Relaxed structures from a DFT study of the D513 Ni2Al3(11-20) / 4 atomic planes of hcp Ru(0001) / D513 Ni2Al3(11-20) junction

They can include metastable forms and reference structures, such as a clean host or a free molecule. Learned potentials proposed many of the starting structures, and made any amorphous part.

The stack (60 Al, 40 Ni and 44 Ru atoms), relaxed in r2SCAN under constraints:
144
Lattice="7.0104 0 0 0.1704 9.7348 0 0 0 40" pbc="T T F"
Al 3.505 0 6.5
Ni 1.18 0.711 6.5
Al 5.876 1.712 6.5
Al 1.219 3.156 6.5
Ni 5.916 4.157 6.5
Al 3.59 4.867 6.5
Ni 1.265 5.578 6.5
Al 5.962 6.579 6.5
Al 1.304 8.023 6.5
Ni 6.001 9.024 6.5
Al 0 0 8.496
Ni 4.685 0.711 8.496
Al 2.371 1.712 8.496
Al 4.724 3.156 8.496
Ni 2.41 4.157 8.496
Al 0.085 4.867 8.496
Ni 4.77 5.578 8.496
Al 2.456 6.579 8.496
Al 4.81 8.023 8.496
Ni 2.496 9.024 8.496
Al 3.503 0.014 10.484
Ni 1.18 0.717 10.485
Al 5.874 1.715 10.496
Al 1.22 3.154 10.499
Ni 5.916 4.153 10.488
Al 3.593 4.851 10.489
Ni 1.272 5.577 10.477
Al 5.969 6.574 10.483
Al 1.298 8.027 10.48
Ni 5.994 9.024 10.476
Al 2.467 6.575 12.442
Al 4.8 8.025 12.443
Al 6.997 0.012 12.471
Ni 4.669 0.707 12.509
Al 2.36 1.704 12.509
Al 4.74 3.163 12.513
Ni 2.426 4.161 12.521
Al 0.098 4.857 12.481
Ni 4.78 5.571 12.479
Ni 2.488 9.029 12.468
Al 5.882 6.595 14.43
Al 1.384 8.017 14.414
Ni 1.11 0.686 14.482
Al 5.793 1.674 14.497
Al 1.299 3.185 14.498
Ni 5.983 4.166 14.5
Al 3.615 5.001 14.528
Ni 1.247 5.654 14.462
Ni 6.021 8.956 14.452
Al 3.655 9.609 14.513
Ru 0.173 7.282 16.537
Ru 5.199 5.485 16.64
Ru 2.687 6.417 16.593
Ru 4.657 8.16 16.59
Ru 2.139 9.095 16.636
Ru 6.46 0.221 16.655
Ru 3.912 1.124 16.675
Ru 1.346 1.94 16.696
Ru 5.804 2.879 16.712
Ru 3.259 3.694 16.678
Ru 0.714 4.607 16.666
Ru 3.69 5.239 18.721
Ru 1.179 6.119 18.722
Ru 5.654 7.012 18.713
Ru 3.123 7.882 18.726
Ru 0.583 8.776 18.733
Ru 5.061 9.662 18.742
Ru 2.361 0.824 18.786
Ru 6.827 1.706 18.803
Ru 4.295 2.592 18.804
Ru 1.755 3.479 18.789
Ru 6.246 4.357 18.806
Ru 5.197 5.532 20.836
Ru 0.14 7.295 20.836
Ru 4.62 8.179 20.839
Ru 6.384 0.223 20.904
Ru 3.849 1.112 20.908
Ru 1.308 2.006 20.916
Ru 5.787 2.878 20.929
Ru 3.252 3.769 20.923
Ru 0.74 4.648 20.92
Ru 2.68 6.409 20.853
Ru 2.074 9.063 20.855
Ru 5.646 7.01 22.934
Ru 3.094 7.949 22.943
Ru 2.289 0.795 23.001
Ru 1.74 3.473 23.049
Ru 6.237 4.404 23.007
Ru 3.718 5.284 22.978
Ru 1.179 6.19 22.961
Ru 0.531 8.758 22.968
Ru 4.987 9.67 22.985
Ru 6.78 1.726 23.053
Ru 4.254 2.596 23.108
Al 0.706 0.306 25.128
Al 0.748 4.915 25.114
Ni 5.38 5.735 25.142
Al 3.045 6.717 25.142
Al 5.559 8.228 25.147
Ni 5.354 0.959 25.193
Al 2.985 1.896 25.225
Al 5.501 3.319 25.218
Ni 3.121 4.259 25.179
Ni 3.242 9.217 25.161
Ni 1.933 5.749 27.125
Al 6.63 6.747 27.127
Al 2 8.206 27.134
Ni 6.699 9.203 27.129
Al 4.203 0.166 27.169
Ni 1.875 0.882 27.171
Al 6.572 1.885 27.203
Al 1.895 3.335 27.198
Ni 6.594 4.34 27.167
Al 4.263 5.055 27.164
Al 3.14 6.757 29.145
Al 5.497 8.196 29.145
Al 0.687 0.161 29.156
Ni 5.377 0.886 29.167
Al 3.062 1.884 29.162
Al 5.401 3.337 29.16
Ni 3.088 4.334 29.165
Al 0.767 5.059 29.156
Ni 5.455 5.759 29.155
Ni 3.181 9.195 29.157
Al 4.19 0.176 31.147
Ni 1.864 0.887 31.147
Al 6.561 1.888 31.147
Al 1.904 3.332 31.147
Ni 6.6 4.333 31.147
Al 4.275 5.044 31.147
Ni 1.949 5.754 31.147
Al 6.646 6.755 31.147
Al 1.989 8.199 31.147
Ni 6.685 9.2 31.147
Al 0.684 0.176 33.143
Ni 5.369 0.887 33.143
Al 3.056 1.888 33.143
Al 5.409 3.332 33.143
Ni 3.095 4.333 33.143
Al 0.77 5.044 33.143
Ni 5.455 5.754 33.143
Al 3.141 6.755 33.143
Al 5.494 8.199 33.143
Ni 3.18 9.2 33.143

The stack (60 Al, 40 Ni and 44 Ru atoms), relaxed in r2SCAN under constraints:
144
Lattice="7.0104 0 0 0.1704 9.7348 0 0 0 40" pbc="T T F"
Al 3.505 0 6.5
Ni 1.18 0.711 6.5
Al 5.876 1.712 6.5
Al 1.219 3.156 6.5
Ni 5.916 4.157 6.5
Al 3.59 4.867 6.5
Ni 1.265 5.578 6.5
Al 5.962 6.579 6.5
Al 1.304 8.023 6.5
Ni 6.001 9.024 6.5
Al 0 0 8.496
Ni 4.685 0.711 8.496
Al 2.371 1.712 8.496
Al 4.724 3.156 8.496
Ni 2.41 4.157 8.496
Al 0.085 4.867 8.496
Ni 4.77 5.578 8.496
Al 2.456 6.579 8.496
Al 4.81 8.023 8.496
Ni 2.496 9.024 8.496
Al 3.503 0.016 10.488
Ni 1.179 0.715 10.488
Al 5.875 1.713 10.499
Al 1.221 3.152 10.497
Ni 5.916 4.151 10.485
Al 3.593 4.852 10.486
Ni 1.272 5.578 10.476
Al 5.968 6.576 10.481
Al 1.297 8.028 10.482
Ni 5.994 9.025 10.478
Al 2.468 6.578 12.439
Al 4.801 8.027 12.445
Al 6.997 0.009 12.479
Ni 4.668 0.706 12.519
Al 2.354 1.704 12.516
Al 4.736 3.162 12.509
Ni 2.424 4.16 12.515
Al 0.099 4.858 12.472
Ni 4.78 5.574 12.47
Ni 2.489 9.031 12.476
Ni 1.251 5.652 14.448
Al 5.892 6.59 14.418
Al 1.392 8.013 14.427
Ni 1.106 0.691 14.498
Al 5.787 1.671 14.5
Al 1.287 3.184 14.497
Ni 5.978 4.176 14.476
Al 3.613 5.006 14.513
Ni 6.024 8.949 14.466
Al 3.653 9.605 14.529
Ru 0.141 7.3 16.542
Ru 0.693 4.638 16.648
Ru 5.184 5.498 16.638
Ru 2.665 6.429 16.592
Ru 4.638 8.176 16.605
Ru 2.128 9.105 16.644
Ru 6.449 0.239 16.671
Ru 3.912 1.147 16.684
Ru 1.367 1.961 16.705
Ru 5.818 2.91 16.688
Ru 3.252 3.719 16.663
Ru 2.266 4.932 18.712
Ru 6.734 5.82 18.725
Ru 4.201 6.71 18.723
Ru 1.662 7.588 18.726
Ru 3.633 9.342 18.747
Ru 0.928 0.478 18.826
Ru 5.412 1.365 18.788
Ru 2.867 2.252 18.803
Ru 0.337 3.144 18.777
Ru 4.793 4.034 18.769
Ru 6.151 8.466 18.75
Ru 0.766 4.645 20.839
Ru 2.704 6.419 20.816
Ru 6.44 0.187 20.918
Ru 3.908 1.076 20.917
Ru 1.367 1.963 20.929
Ru 5.85 2.863 20.873
Ru 3.296 3.752 20.865
Ru 5.231 5.532 20.854
Ru 0.168 7.29 20.895
Ru 4.661 8.166 20.89
Ru 2.138 9.044 20.916
Ru 2.268 4.936 22.935
Ru 0.965 0.468 23.05
Ru 5.457 1.4 23.005
Ru 2.94 2.26 22.995
Ru 0.383 3.176 22.978
Ru 4.828 3.987 22.955
Ru 6.732 5.748 22.958
Ru 4.193 6.659 22.969
Ru 1.672 7.527 22.996
Ru 6.172 8.456 23.036
Ru 3.659 9.328 23.099
Al 7.004 1.901 25.129
Al 2.314 3.718 25.145
Al 4.825 5.232 25.143
Ni 2.499 6.212 25.144
Al 0.125 7.037 25.112
Al 4.727 0.317 25.226
Ni 2.357 1.255 25.193
Ni 4.636 2.727 25.166
Ni 4.766 7.692 25.176
Al 2.389 8.628 25.213
Ni 1.182 2.745 27.129
Al 5.881 3.743 27.133
Al 1.253 5.202 27.127
Ni 5.949 6.2 27.121
Al 1.139 0.327 27.202
Ni 5.838 1.332 27.173
Al 3.508 2.049 27.171
Al 3.62 6.898 27.161
Ni 1.289 7.609 27.164
Al 5.987 8.614 27.198
Al 2.385 3.754 29.145
Al 4.742 5.193 29.143
Al 4.649 0.33 29.162
Ni 2.334 1.328 29.166
Al 7.024 2.053 29.157
Ni 4.701 2.755 29.157
Ni 2.427 6.191 29.154
Al 7.114 6.89 29.154
Ni 4.793 7.615 29.164
Al 2.48 8.612 29.159
Al 1.15 0.327 31.146
Ni 5.847 1.328 31.146
Al 3.521 2.039 31.146
Ni 1.196 2.749 31.146
Al 5.893 3.75 31.146
Al 1.235 5.194 31.146
Ni 5.932 6.195 31.146
Al 3.607 6.906 31.146
Ni 1.281 7.617 31.146
Al 5.978 8.618 31.146
Al 4.655 0.327 33.142
Ni 2.342 1.328 33.142
Al 7.027 2.039 33.142
Ni 4.701 2.749 33.142
Al 2.387 3.75 33.142
Al 4.741 5.194 33.142
Ni 2.427 6.195 33.142
Al 7.112 6.906 33.142
Ni 4.787 7.617 33.142
Al 2.473 8.618 33.142

The stack (60 Al, 40 Ni and 44 Ru atoms), relaxed in r2SCAN under constraints:
144
Lattice="7.0104 0 0 0.1704 9.7348 0 0 0 40" pbc="T T F"
Al 3.505 0 6.5
Ni 1.18 0.711 6.5
Al 5.876 1.712 6.5
Al 1.219 3.156 6.5
Ni 5.916 4.157 6.5
Al 3.59 4.867 6.5
Ni 1.265 5.578 6.5
Al 5.962 6.579 6.5
Al 1.304 8.023 6.5
Ni 6.001 9.024 6.5
Al 0 0 8.496
Ni 4.685 0.711 8.496
Al 2.371 1.712 8.496
Al 4.724 3.156 8.496
Ni 2.41 4.157 8.496
Al 0.085 4.867 8.496
Ni 4.77 5.578 8.496
Al 2.456 6.579 8.496
Al 4.81 8.023 8.496
Ni 2.496 9.024 8.496
Ni 1.187 0.71 10.476
Al 5.883 1.708 10.481
Al 1.211 3.161 10.481
Ni 5.91 4.158 10.479
Al 3.589 4.882 10.486
Ni 1.266 5.583 10.486
Al 5.961 6.581 10.497
Al 1.307 8.02 10.498
Ni 6.002 9.019 10.486
Al 3.678 9.718 10.488
Al 2.384 1.709 12.436
Al 4.717 3.158 12.447
Ni 4.696 0.706 12.473
Ni 2.407 4.164 12.472
Al 7.085 4.88 12.477
Ni 4.754 5.573 12.514
Al 2.441 6.571 12.515
Al 4.82 8.03 12.508
Ni 2.508 9.027 12.517
Al 0.182 9.726 12.475
Ni 1.167 0.785 14.446
Al 5.81 1.722 14.423
Al 1.312 3.145 14.419
Al 3.528 0.138 14.516
Ni 5.945 4.084 14.465
Al 3.572 4.742 14.523
Ni 1.191 5.555 14.499
Al 5.865 6.537 14.5
Al 1.36 8.049 14.493
Ni 6.054 9.039 14.48
Ru 0.098 2.408 16.541
Ru 5.146 0.611 16.649
Ru 2.619 1.544 16.588
Ru 4.586 3.286 16.595
Ru 2.077 4.215 16.632
Ru 6.567 5.098 16.664
Ru 4.034 6 16.678
Ru 1.486 6.824 16.701
Ru 5.948 7.769 16.697
Ru 3.389 8.566 16.67
Ru 0.83 9.487 16.656
Ru 2.23 0.045 18.726
Ru 6.698 0.927 18.745
Ru 4.161 1.814 18.732
Ru 1.627 2.69 18.72
Ru 6.11 3.578 18.722
Ru 3.579 4.463 18.727
Ru 1.054 5.338 18.801
Ru 5.524 6.232 18.778
Ru 2.991 7.111 18.804
Ru 0.459 7.996 18.794
Ru 4.924 8.877 18.796
Ru 2.671 1.522 20.845
Ru 4.612 3.292 20.832
Ru 5.216 0.616 20.888
Ru 0.137 2.4 20.862
Ru 2.073 4.151 20.893
Ru 6.548 5.053 20.851
Ru 4.015 5.946 20.918
Ru 1.492 6.826 20.915
Ru 5.974 7.705 20.92
Ru 3.437 8.589 20.902
Ru 0.911 9.479 20.875
Ru 4.202 1.834 22.946
Ru 2.307 0.039 22.974
Ru 6.755 0.889 22.959
Ru 1.643 2.621 23
Ru 6.101 3.583 22.95
Ru 3.576 4.396 22.971
Ru 1.035 5.326 22.971
Ru 5.53 6.191 23.01
Ru 3.01 7.122 23.039
Ru 0.496 8.012 23.127
Ru 4.981 8.865 23.053
Al 3.816 0.594 25.102
Al 6.393 2.304 25.099
Al 1.72 3.992 25.106
Al 4.018 5.734 25.101
Ni 4.045 3.162 25.221
Ni 6.399 4.842 25.155
Ni 1.635 6.418 25.164
Al 6.281 7.271 25.222
Al 1.749 8.837 25.213
Ni 6.384 9.618 25.182
Al 0.413 0.62 27.143
Ni 5.107 1.423 27.059
Ni 2.888 4.838 27.091
Al 2.821 2.395 27.194
Al 5.268 3.878 27.168
Al 0.54 5.57 27.154
Ni 5.202 6.279 27.169
Al 2.874 7.278 27.165
Al 5.2 8.724 27.191
Ni 2.912 9.716 27.191
Ni 1.614 1.416 29.111
Al 6.318 2.401 29.147
Al 1.649 3.856 29.148
Ni 6.357 4.851 29.148
Al 4.026 5.553 29.15
Ni 1.709 6.267 29.143
Al 6.403 7.276 29.146
Al 3.951 0.708 29.154
Al 1.738 8.716 29.167
Ni 6.427 9.724 29.153
Al 0.439 0.698 31.137
Ni 5.124 1.409 31.137
Al 2.81 2.409 31.137
Al 5.163 3.854 31.137
Ni 2.849 4.855 31.137
Al 0.524 5.565 31.137
Ni 5.209 6.276 31.137
Al 2.895 7.277 31.137
Al 5.248 8.721 31.137
Ni 2.935 9.722 31.137
Al 3.944 0.698 33.133
Ni 1.619 1.409 33.133
Al 6.315 2.409 33.133
Al 1.658 3.854 33.133
Ni 6.355 4.855 33.133
Al 4.029 5.565 33.133
Ni 1.704 6.276 33.133
Al 6.4 7.277 33.133
Al 1.743 8.721 33.133
Ni 6.44 9.722 33.133

The stack (60 Al, 40 Ni and 44 Ru atoms), relaxed in r2SCAN under constraints:
144
Lattice="7.0104 0 0 0.1704 9.7348 0 0 0 40" pbc="T T F"
Ni 1.213 0.652 6.5
Al 5.898 1.362 6.5
Ni 3.572 2.073 6.5
Al 1.259 3.074 6.5
Al 3.612 4.518 6.5
Ni 1.298 5.519 6.5
Al 5.983 6.23 6.5
Ni 3.658 6.94 6.5
Al 1.344 7.941 6.5
Al 3.697 9.385 6.5
Ni 4.718 0.652 8.496
Al 2.393 1.362 8.496
Ni 0.067 2.073 8.496
Al 4.764 3.074 8.496
Al 0.107 4.518 8.496
Ni 4.803 5.519 8.496
Al 2.478 6.23 8.496
Ni 0.152 6.94 8.496
Al 4.849 7.941 8.496
Al 0.192 9.385 8.496
Ni 1.215 0.648 10.485
Al 5.895 1.35 10.482
Ni 3.577 2.063 10.49
Al 1.26 3.073 10.486
Al 3.606 4.513 10.466
Ni 1.286 5.521 10.481
Al 5.991 6.241 10.48
Ni 3.653 6.947 10.522
Al 1.347 7.932 10.485
Al 3.688 9.387 10.486
Al 7.067 4.521 12.44
Ni 4.778 5.512 12.443
Al 4.863 7.926 12.441
Ni 4.758 0.633 12.541
Al 2.407 1.37 12.478
Ni 0.057 2.076 12.464
Al 4.741 3.073 12.468
Al 2.452 6.153 12.491
Al 0.299 9.41 12.463
Ni 0.138 6.956 12.577
Al 1.125 3.067 14.417
Al 3.611 4.619 14.417
Ni 1.233 5.415 14.449
Ni 6.101 8.701 14.415
Ni 1.259 0.645 14.48
Al 5.879 1.531 14.535
Ni 3.492 2.206 14.472
Al 5.849 6.129 14.527
Al 1.442 7.844 14.536
Al 3.766 9.521 14.524
Ru 2.337 3.814 16.515
Ru 0.354 1.989 16.626
Ru 4.842 2.918 16.6
Ru 6.817 4.663 16.578
Ru 3.631 8.165 16.629
Ru 5.403 0.195 16.663
Ru 2.867 1.123 16.664
Ru 4.315 5.57 16.65
Ru 1.747 6.423 16.667
Ru 6.197 7.37 16.683
Ru 1.078 9.127 16.68
Ru 5.85 1.738 18.726
Ru 3.321 2.616 18.724
Ru 0.806 3.494 18.709
Ru 5.272 4.385 18.72
Ru 2.743 5.27 18.735
Ru 0.205 6.149 18.73
Ru 1.37 0.858 18.805
Ru 4.668 7.056 18.77
Ru 2.129 7.937 18.762
Ru 6.603 8.835 18.808
Ru 4.062 9.699 18.75
Ru 4.824 2.907 20.818
Ru 6.772 4.664 20.813
Ru 5.388 0.27 20.912
Ru 2.873 1.148 20.899
Ru 0.344 2.026 20.897
Ru 2.302 3.8 20.871
Ru 4.237 5.562 20.859
Ru 1.697 6.443 20.851
Ru 6.161 7.35 20.891
Ru 3.622 8.229 20.886
Ru 1.093 9.114 20.902
Ru 5.288 4.373 22.943
Ru 0.169 6.129 22.937
Ru 1.351 0.846 23.022
Ru 5.839 1.775 22.996
Ru 3.326 2.642 22.959
Ru 0.791 3.57 22.959
Ru 2.736 5.334 22.991
Ru 4.619 7.077 22.953
Ru 2.049 7.929 22.971
Ru 6.557 8.836 23.043
Ru 4.027 9.683 23.107
Al 0.304 2.235 25.087
Ni 4.923 3.121 25.142
Al 2.583 3.983 25.097
Al 4.905 5.657 25.086
Al 0.504 7.37 25.094
Al 5.059 0.701 25.206
Ni 2.692 1.563 25.15
Ni 0.245 4.797 25.206
Ni 5.119 8.088 25.173
Al 2.741 8.886 25.205
Ni 6.213 6.546 27.044
Al 3.775 2.398 27.145
Ni 1.424 3.134 27.081
Al 3.9 7.349 27.13
Al 1.442 0.695 27.154
Ni 6.126 1.691 27.158
Al 6.052 4.092 27.16
Al 1.488 5.576 27.18
Ni 1.574 7.99 27.178
Al 6.296 8.981 27.181
Al 4.922 0.694 29.135
Ni 2.604 1.704 29.132
Al 0.287 2.417 29.14
Ni 4.966 3.119 29.137
Al 2.663 4.115 29.136
Al 5.004 5.57 29.137
Ni 2.698 6.555 29.1
Al 0.361 7.261 29.142
Ni 5.066 7.98 29.141
Al 2.746 8.989 29.156
Al 1.418 0.693 31.126
Ni 6.114 1.694 31.126
Al 3.789 2.405 31.126
Ni 1.464 3.116 31.126
Al 6.16 4.117 31.126
Al 1.503 5.561 31.126
Ni 6.199 6.562 31.126
Al 3.874 7.272 31.126
Ni 1.549 7.983 31.126
Al 6.245 8.984 31.126
Al 4.923 0.693 33.122
Ni 2.609 1.694 33.122
Al 0.284 2.405 33.122
Ni 4.969 3.116 33.122
Al 2.655 4.117 33.122
Al 5.008 5.561 33.122
Ni 2.694 6.562 33.122
Al 0.369 7.272 33.122
Ni 5.054 7.983 33.122
Al 2.74 8.984 33.122

The stack (60 Al, 40 Ni and 44 Ru atoms), relaxed in r2SCAN under constraints:
144
Lattice="7.0104 0 0 0.1704 9.7348 0 0 0 40" pbc="T T F"
Al 3.505 0 6.5
Ni 1.18 0.711 6.5
Al 5.876 1.712 6.5
Al 1.219 3.156 6.5
Ni 5.916 4.157 6.5
Al 3.59 4.867 6.5
Ni 1.265 5.578 6.5
Al 5.962 6.579 6.5
Al 1.304 8.023 6.5
Ni 6.001 9.024 6.5
Al 0 0 8.496
Ni 4.685 0.711 8.496
Al 2.371 1.712 8.496
Al 4.724 3.156 8.496
Ni 2.41 4.157 8.496
Al 0.085 4.867 8.496
Ni 4.77 5.578 8.496
Al 2.456 6.579 8.496
Al 4.81 8.023 8.496
Ni 2.496 9.024 8.496
Al 3.503 0.015 10.486
Ni 1.181 0.716 10.487
Al 5.876 1.714 10.498
Al 1.221 3.153 10.498
Ni 5.916 4.152 10.486
Al 3.592 4.852 10.488
Ni 1.272 5.577 10.476
Al 5.968 6.576 10.481
Al 1.297 8.028 10.481
Ni 5.994 9.025 10.478
Al 2.468 6.577 12.436
Al 4.803 8.026 12.448
Al 7 0.012 12.477
Ni 4.668 0.706 12.513
Al 2.355 1.704 12.515
Al 4.734 3.162 12.506
Ni 2.421 4.16 12.517
Al 0.097 4.859 12.475
Ni 4.782 5.574 12.473
Ni 2.493 9.032 12.475
Ni 1.253 5.652 14.448
Al 5.899 6.59 14.422
Al 1.405 8.012 14.424
Ni 1.106 0.689 14.5
Al 5.77 1.667 14.502
Al 1.271 3.18 14.493
Ni 5.965 4.169 14.48
Al 3.612 5.005 14.513
Ni 6.033 8.952 14.464
Al 3.66 9.611 14.527
Ru 0.185 7.276 16.539
Ru 5.229 5.482 16.648
Ru 2.71 6.411 16.592
Ru 4.68 8.157 16.598
Ru 2.165 9.086 16.639
Ru 6.492 0.234 16.659
Ru 3.955 1.132 16.68
Ru 1.414 1.958 16.703
Ru 5.876 2.898 16.694
Ru 3.311 3.703 16.672
Ru 0.755 4.625 16.659
Ru 2.322 4.905 18.726
Ru 6.789 5.796 18.734
Ru 4.241 6.693 18.734
Ru 1.724 7.56 18.72
Ru 6.193 8.454 18.72
Ru 3.679 9.328 18.738
Ru 0.97 0.472 18.803
Ru 5.453 1.362 18.783
Ru 2.92 2.241 18.807
Ru 0.384 3.131 18.793
Ru 4.848 4.012 18.788
Ru 0.221 7.281 20.83
Ru 6.462 0.19 20.88
Ru 3.969 1.064 20.915
Ru 1.42 1.964 20.906
Ru 5.9 2.822 20.915
Ru 3.36 3.72 20.909
Ru 0.824 4.621 20.88
Ru 5.286 5.518 20.859
Ru 2.754 6.377 20.871
Ru 4.705 8.152 20.864
Ru 2.177 9.031 20.885
Ru 6.8 5.808 22.946
Ru 0.944 0.481 22.977
Ru 2.964 2.213 23.035
Ru 0.408 3.143 23.027
Ru 4.917 4.046 22.992
Ru 2.368 4.862 23.008
Ru 4.258 6.666 22.956
Ru 1.726 7.531 22.967
Ru 6.226 8.415 23.011
Ru 3.692 9.301 22.991
Ru 5.475 1.349 23.092
Al 1.986 9.005 25.024
Al 1.356 1.939 25.073
Al 4.077 3.151 25.141
Al 6.887 4.546 25.147
Al 2.232 6.237 25.113
Ni 6.961 7.127 25.138
Ni 3.923 0.771 25.177
Ni 4.561 5.523 25.171
Al 4.7 8.116 25.191
Ni 6.665 9.715 25.158
Al 5.528 1.279 27.02
Ni 0.901 0.774 27.147
Ni 0.962 5.634 27.136
Al 5.659 6.31 27.133
Ni 3.325 7.08 27.094
Ni 3.184 2.206 27.156
Al 3.309 4.663 27.202
Al 0.835 8.077 27.201
Al 3.329 9.494 27.298
Al 0.977 3.242 27.362
Ni 6.691 2.191 29.114
Al 4.401 3.177 29.134
Al 2.131 6.366 29.138
Ni 4.379 0.767 29.157
Al 2.036 1.467 29.179
Al 6.735 4.652 29.192
Ni 4.459 5.639 29.159
Ni 6.809 7.064 29.161
Al 4.523 8.047 29.159
Al 6.852 9.52 29.192
Ni 0.862 0.772 31.148
Al 5.547 1.483 31.148
Ni 3.221 2.194 31.148
Al 0.907 3.195 31.148
Al 3.261 4.639 31.148
Ni 0.947 5.64 31.148
Al 5.632 6.35 31.148
Ni 3.307 7.061 31.148
Al 0.993 8.062 31.148
Al 3.346 9.506 31.148
Ni 4.367 0.772 33.144
Al 2.041 1.483 33.144
Ni 6.727 2.194 33.144
Al 4.413 3.195 33.144
Al 6.766 4.639 33.144
Ni 4.452 5.64 33.144
Al 2.127 6.35 33.144
Ni 6.812 7.061 33.144
Al 4.498 8.062 33.144
Al 6.851 9.506 33.144

One of the parted halves (30 Al, 20 Ni and 44 Ru atoms), relaxed in r2SCAN with the first 20 atoms held:
94
Lattice="7.0104 0 0 0.1704 9.7348 0 0 0 40" pbc="T T F"
Al 3.505 0 6.5
Ni 1.18 0.711 6.5
Al 5.876 1.712 6.5
Al 1.219 3.156 6.5
Ni 5.916 4.157 6.5
Al 3.59 4.867 6.5
Ni 1.265 5.578 6.5
Al 5.962 6.579 6.5
Al 1.304 8.023 6.5
Ni 6.001 9.024 6.5
Al 0 0 8.496
Ni 4.685 0.711 8.496
Al 2.371 1.712 8.496
Al 4.724 3.156 8.496
Ni 2.41 4.157 8.496
Al 0.085 4.867 8.496
Ni 4.77 5.578 8.496
Al 2.456 6.579 8.496
Al 4.81 8.023 8.496
Ni 2.496 9.024 8.496
Al 3.505 0.014 10.485
Ni 1.181 0.716 10.486
Al 5.876 1.715 10.497
Al 1.222 3.153 10.499
Ni 5.917 4.152 10.487
Al 3.594 4.85 10.488
Ni 1.273 5.577 10.477
Al 5.97 6.574 10.482
Al 1.299 8.027 10.48
Ni 5.996 9.024 10.476
Al 2.468 6.576 12.442
Al 4.802 8.023 12.441
Al 7.001 0.008 12.473
Ni 4.675 0.705 12.512
Al 2.363 1.704 12.511
Al 4.742 3.162 12.517
Ni 2.429 4.161 12.52
Al 0.1 4.857 12.478
Ni 4.78 5.57 12.475
Ni 2.491 9.029 12.469
Al 5.884 6.589 14.428
Al 1.386 8.012 14.421
Ni 1.125 0.687 14.481
Al 5.808 1.675 14.497
Al 1.303 3.192 14.5
Ni 5.982 4.17 14.494
Al 3.615 5.013 14.529
Ni 1.249 5.652 14.461
Ni 6.026 8.948 14.452
Al 3.661 9.595 14.515
Ru 0.14 7.292 16.545
Ru 5.169 5.493 16.64
Ru 2.652 6.426 16.6
Ru 4.624 8.166 16.594
Ru 2.107 9.098 16.644
Ru 6.429 0.221 16.654
Ru 3.876 1.135 16.671
Ru 1.311 1.945 16.692
Ru 5.769 2.891 16.705
Ru 3.224 3.703 16.675
Ru 0.678 4.618 16.666
Ru 3.665 5.251 18.728
Ru 1.146 6.128 18.736
Ru 5.627 7.016 18.724
Ru 3.097 7.89 18.733
Ru 0.561 8.777 18.738
Ru 5.033 9.66 18.727
Ru 2.337 0.823 18.777
Ru 6.799 1.708 18.784
Ru 4.267 2.597 18.792
Ru 1.724 3.488 18.774
Ru 6.207 4.375 18.806
Ru 6.364 0.218 20.889
Ru 3.834 1.108 20.904
Ru 1.296 1.999 20.908
Ru 5.77 2.883 20.917
Ru 3.231 3.774 20.916
Ru 0.703 4.659 20.912
Ru 5.168 5.549 20.896
Ru 2.645 6.423 20.885
Ru 7.122 7.308 20.885
Ru 4.593 8.188 20.879
Ru 2.059 9.072 20.89
Ru 2.311 0.828 22.967
Ru 6.79 1.711 22.971
Ru 4.248 2.6 22.973
Ru 1.715 3.49 22.975
Ru 6.195 4.378 22.968
Ru 3.659 5.265 22.967
Ru 1.127 6.145 22.959
Ru 5.606 7.033 22.958
Ru 3.074 7.907 22.953
Ru 0.538 8.801 22.959
Ru 5.023 9.672 22.958

One of the parted halves (30 Al and 20 Ni atoms), relaxed in r2SCAN with the first 20 atoms held:
50
Lattice="7.0104 0 0 0.1704 9.7348 0 0 0 40" pbc="T T F"
Al 4.19 0.176 31.147
Ni 1.864 0.887 31.147
Al 6.561 1.888 31.147
Al 1.904 3.332 31.147
Ni 6.6 4.333 31.147
Al 4.275 5.044 31.147
Ni 1.949 5.754 31.147
Al 6.646 6.755 31.147
Al 1.989 8.199 31.147
Ni 6.685 9.2 31.147
Al 0.684 0.176 33.143
Ni 5.369 0.887 33.143
Al 3.056 1.888 33.143
Al 5.409 3.332 33.143
Ni 3.095 4.333 33.143
Al 0.77 5.044 33.143
Ni 5.455 5.754 33.143
Al 3.141 6.755 33.143
Al 5.494 8.199 33.143
Ni 3.18 9.2 33.143
Al 0.684 0.176 25.136
Al 0.769 5.043 25.136
Ni 5.352 0.86 25.243
Al 3.098 1.899 25.176
Al 5.364 3.319 25.178
Ni 3.11 4.359 25.243
Ni 5.437 5.727 25.243
Al 3.183 6.767 25.176
Al 5.449 8.186 25.178
Ni 3.195 9.226 25.243
Al 6.559 1.885 27.129
Al 1.905 3.334 27.129
Al 6.644 6.752 27.129
Al 1.99 8.202 27.129
Al 4.189 0.177 27.181
Ni 1.849 0.896 27.182
Ni 6.614 4.323 27.181
Al 4.274 5.044 27.182
Ni 1.934 5.764 27.182
Ni 6.699 9.19 27.181
Al 0.684 0.176 29.158
Ni 5.371 0.89 29.16
Al 3.051 1.893 29.152
Al 5.412 3.326 29.152
Ni 3.092 4.33 29.16
Al 0.769 5.043 29.158
Ni 5.457 5.757 29.16
Al 3.137 6.761 29.152
Al 5.497 8.194 29.152
Ni 3.178 9.197 29.16
